Relaxed point defects in BaCa4Cu2N4 (P4/ncc)

Each is one defect in a periodic cell, named by the atoms that it adds and removes. Nearby atoms may have rearranged, and its site needn't be the most stable one. Unless it was free, the lattice is the bulk crystal's, which may come from another functional.

Cu in place of one N atom (Ba8Ca32Cu17N31, charge -1, atomic moments summing to 0.2 μB), relaxed in r2SCAN:
88
Lattice="8.2294 8.2294 0 -8.2294 8.2294 0 0 0 12.4182" pbc="T T T"
Ca -2.996 3.512 1.043
Ca -4.788 7.145 1.06
Ca 3.451 7.167 1.101
Ca -1.124 8.894 1.097
Ca 7.117 8.895 1.082
Ca -3.007 11.67 1.114
Ca 0.673 13.455 1.077
N -0.526 3.079 1.255
N 3.096 4.714 1.317
N -7.217 7.672 1.282
N -3.567 9.279 1.291
N 4.692 9.291 1.297
N -0.578 11.338 1.323
N 3.09 12.941 1.275
Ca 0.712 5.284 1.441
N 1.094 7.78 1.37
Ba 2.046 2.055 1.842
Ba 2.078 10.352 1.975
Cu -0.802 3.295 3.075
Cu -4.916 4.948 3.093
Cu 3.328 4.916 3.132
Cu -7.433 7.434 3.098
Cu -3.33 9.04 3.111
Cu 4.925 9.031 3.108
Cu -0.81 11.538 3.139
Cu 0.818 7.529 3.173
Ba -2.077 6.178 4.263
Ba -2.046 14.394 4.258
N -1.034 3.522 4.888
N -4.692 5.138 4.918
N 3.566 5.137 4.94
N -3.094 8.797 4.929
N 5.135 8.786 4.929
N 0.567 15.417 4.918
N 0.562 7.191 4.958
N -1.032 11.763 4.961
Ca -0.693 1.053 5.106
Ca 1.081 4.787 5.067
Ca -5.2 7.536 5.104
Ca 3.042 7.536 5.142
Ca -0.685 9.3 5.147
Ca -3.422 11.257 5.132
Ca 4.785 11.259 5.105
Ca 1.07 13.011 5.123
Ca -1.087 3.395 7.267
Ca -4.804 5.174 7.288
Ca 3.459 5.167 7.294
Ca 0.681 7.124 7.335
Ca -3.036 8.897 7.3
Ca 5.17 8.901 7.302
Ca -1.07 11.644 7.327
Ca 0.674 15.361 7.288
N 1.05 4.648 7.36
N -0.597 0.993 7.474
N -5.145 7.631 7.469
N 3.085 7.62 7.515
N -0.582 9.223 7.511
N -3.523 11.302 7.513
N 4.695 11.308 7.468
N 1.023 12.913 7.498
Ba -6.154 10.219 8.123
Ba 2.051 10.284 8.208
Cu 0.937 4.688 9.16
Cu -3.286 3.308 9.284
Cu -4.959 7.41 9.289
Cu 3.27 7.378 9.342
Cu 7.374 8.993 9.287
Cu -0.836 9.051 9.335
Cu -3.286 11.546 9.332
Cu 0.788 13.185 9.313
Ba 6.178 6.189 10.442
Ba -2.274 6.272 10.377
N -3.053 3.566 11.096
N -4.708 7.19 11.111
N -1.099 8.846 11.149
N 7.111 8.758 11.118
N 0.537 13.445 11.13
Cu 0.356 5.414 11.19
N 3.498 7.163 11.16
N -3.041 11.813 11.157
Ca -0.715 2.883 11.297
Ca -7.162 7.593 11.322
Ca 4.695 9.33 11.335
Ca -3.499 9.373 11.332
Ca 2.982 12.939 11.32
Ca 3.126 4.746 11.371
Ca 1.163 8.026 11.449
Ca -0.646 11.292 11.352

Cu in place of one Ba atom (Ba7Ca32Cu17N32, charge -1), loosely relaxed in r2SCAN:
88
Lattice="8.2294 8.2294 0 -8.2294 8.2294 0 0 0 12.4182" pbc="T T T"
Ca 6.872 8.729 1.011
Ca -3.022 3.477 1.09
Ca 3.407 7.217 1.079
Ca -4.871 7.354 1.126
Ca -0.975 8.908 1.077
Ca -3.171 11.511 1.149
Ca 0.67 13.492 1.105
Ca 0.887 4.953 1.16
N -0.491 2.888 1.313
N 3.285 4.86 1.276
N 1.036 7.561 1.285
N -7.255 7.817 1.297
N -3.304 9.094 1.269
N 4.577 9.367 1.252
N -0.55 11.369 1.292
N 3.08 12.994 1.29
Cu 0.896 1.535 1.558
Ba 2.041 10.345 1.966
Cu -0.759 3.244 3.106
Cu -4.93 4.965 3.104
Cu 3.374 4.97 3.099
Cu 0.824 7.379 3.096
Cu -7.475 7.518 3.11
Cu -3.222 8.984 3.094
Cu 4.852 9.1 3.084
Cu -0.803 11.558 3.105
Ba -2.032 6.182 4.195
Ba 6.149 6.153 4.285
N -1.036 3.555 4.92
N 3.547 5.137 4.947
N -4.711 5.165 4.928
N 0.576 7.176 4.921
N -3.075 8.79 4.942
N 5.111 8.852 4.885
N -1.043 11.771 4.926
N 0.553 15.438 4.924
Ca -0.679 1.089 5.081
Ca 1.1 4.757 5.1
Ca 3.03 7.53 5.1
Ca -5.193 7.593 5.091
Ca -0.687 9.294 5.104
Ca -3.476 11.236 5.089
Ca 4.799 11.32 5.12
Ca 1.058 13.055 5.125
Ca -1.065 3.446 7.29
Ca -4.819 5.218 7.294
Ca 3.438 5.187 7.289
Ca 0.688 7.144 7.286
Ca -3.027 8.896 7.291
Ca 5.169 8.947 7.261
Ca -1.092 11.652 7.286
Ca 0.675 15.405 7.28
N -0.592 1.038 7.478
N 1.032 4.687 7.504
N -5.155 7.671 7.48
N 3.093 7.668 7.469
N -0.558 9.259 7.473
N -3.549 11.302 7.483
N 4.688 11.355 7.509
N 1.001 12.936 7.52
Ba -6.158 10.29 8.187
Ba 2.032 10.309 8.158
Cu -3.307 3.366 9.324
Cu 0.809 4.882 9.336
Cu -4.924 7.437 9.304
Cu 3.308 7.439 9.285
Cu -0.769 9.022 9.297
Cu 7.365 9.009 9.28
Cu -3.312 11.502 9.307
Cu 0.797 13.187 9.341
Ba 6.136 6.145 10.418
Ba -2.025 6.172 10.587
N -3.057 3.591 11.15
N 3.533 7.227 11.102
N -4.731 7.253 11.126
N 7.065 8.738 11.091
N -0.937 8.818 11.113
N -3.091 11.71 11.128
N 0.613 5.035 11.17
N 0.56 13.454 11.16
Ca -0.642 2.944 11.346
Ca 1.082 7.451 11.348
Ca -7.186 7.639 11.312
Ca -3.372 9.268 11.338
Ca 4.693 9.372 11.266
Ca 3.1 4.78 11.352
Ca -0.698 11.311 11.358
Ca 3.036 13.111 11.356

Cu in place of one Ca atom (Ba8Ca31Cu17N32, charge -1), relaxed in r2SCAN:
88
Lattice="8.2294 8.2294 0 -8.2294 8.2294 0 0 0 12.4182" pbc="T T T"
Cu 0.157 4.635 0.494
Ca -3.06 3.445 1.049
Ca -4.85 7.225 1.085
Ca -1.053 8.927 1.127
Ca 7.146 8.921 1.071
Ca -2.96 11.64 1.098
Ca 0.701 13.43 1.082
N -0.621 3.064 1.216
Ca 3.369 7.13 1.172
N -7.245 7.668 1.258
N -3.527 9.255 1.289
N 4.7 9.258 1.288
N -0.532 11.341 1.291
N 3.12 12.994 1.254
N 3.339 4.714 1.362
N 1.112 7.914 1.38
Ba 2.043 2.279 1.875
Ba 2.084 10.327 2.021
Cu -0.818 3.29 3.052
Cu -4.901 4.965 3.078
Cu -7.434 7.46 3.079
Cu 0.842 7.492 3.133
Cu -3.32 9.04 3.106
Cu 4.931 9.029 3.103
Cu -0.775 11.557 3.115
Cu 3.419 4.932 3.167
Ba -1.981 6.171 4.094
Ba -2.045 14.408 4.253
N -1.004 3.546 4.875
N -4.676 5.137 4.902
N -3.066 8.797 4.922
N 5.135 8.799 4.926
N -1.004 11.768 4.932
N 0.588 15.446 4.904
N 3.559 5.156 4.997
N 0.561 7.171 4.957
Ca -0.686 1.077 5.091
Ca 1.102 4.812 5.087
Ca -5.163 7.541 5.09
Ca 3.03 7.542 5.144
Ca -0.669 9.287 5.127
Ca -3.413 11.268 5.128
Ca 4.816 11.276 5.087
Ca 1.088 13.041 5.111
Ca -1.069 3.426 7.248
Ca -4.79 5.184 7.276
Ca 3.429 5.187 7.339
Ca 0.677 7.129 7.315
Ca -3.023 8.9 7.297
Ca 5.185 8.917 7.288
Ca -1.07 11.648 7.301
Ca 0.701 15.376 7.273
N -0.568 1.012 7.472
N 1.022 4.663 7.489
N -5.131 7.646 7.469
N 3.086 7.661 7.527
N -0.56 9.249 7.52
N -3.535 11.303 7.499
N 4.701 11.321 7.455
N 1.03 12.915 7.483
Ba -6.154 10.276 8.14
Ba 2.045 10.264 8.185
Cu 0.783 4.863 9.309
Cu -4.922 7.429 9.292
Cu -0.788 9.001 9.344
Cu 7.408 8.952 9.272
Cu -3.316 11.524 9.322
Cu 4.904 11.525 9.275
Cu 0.791 13.142 9.3
Cu 3.27 7.411 9.356
Ba 6.111 6.13 10.521
Ba -2.081 6.164 10.552
N -3.167 3.484 11.099
N 0.508 5.106 11.108
N -4.725 7.235 11.115
N 7.143 8.742 11.096
N -3.101 11.75 11.136
N 0.563 13.353 11.121
Ca -0.815 2.918 11.151
N 3.478 7.158 11.175
N -1.024 8.772 11.161
Ca -7.188 7.533 11.31
Ca -3.424 9.304 11.34
Ca -0.666 11.246 11.334
Ca 3.022 13.055 11.317
Ca 4.716 9.246 11.36
Ca 2.99 4.781 11.478
Ca 1.035 7.453 11.504
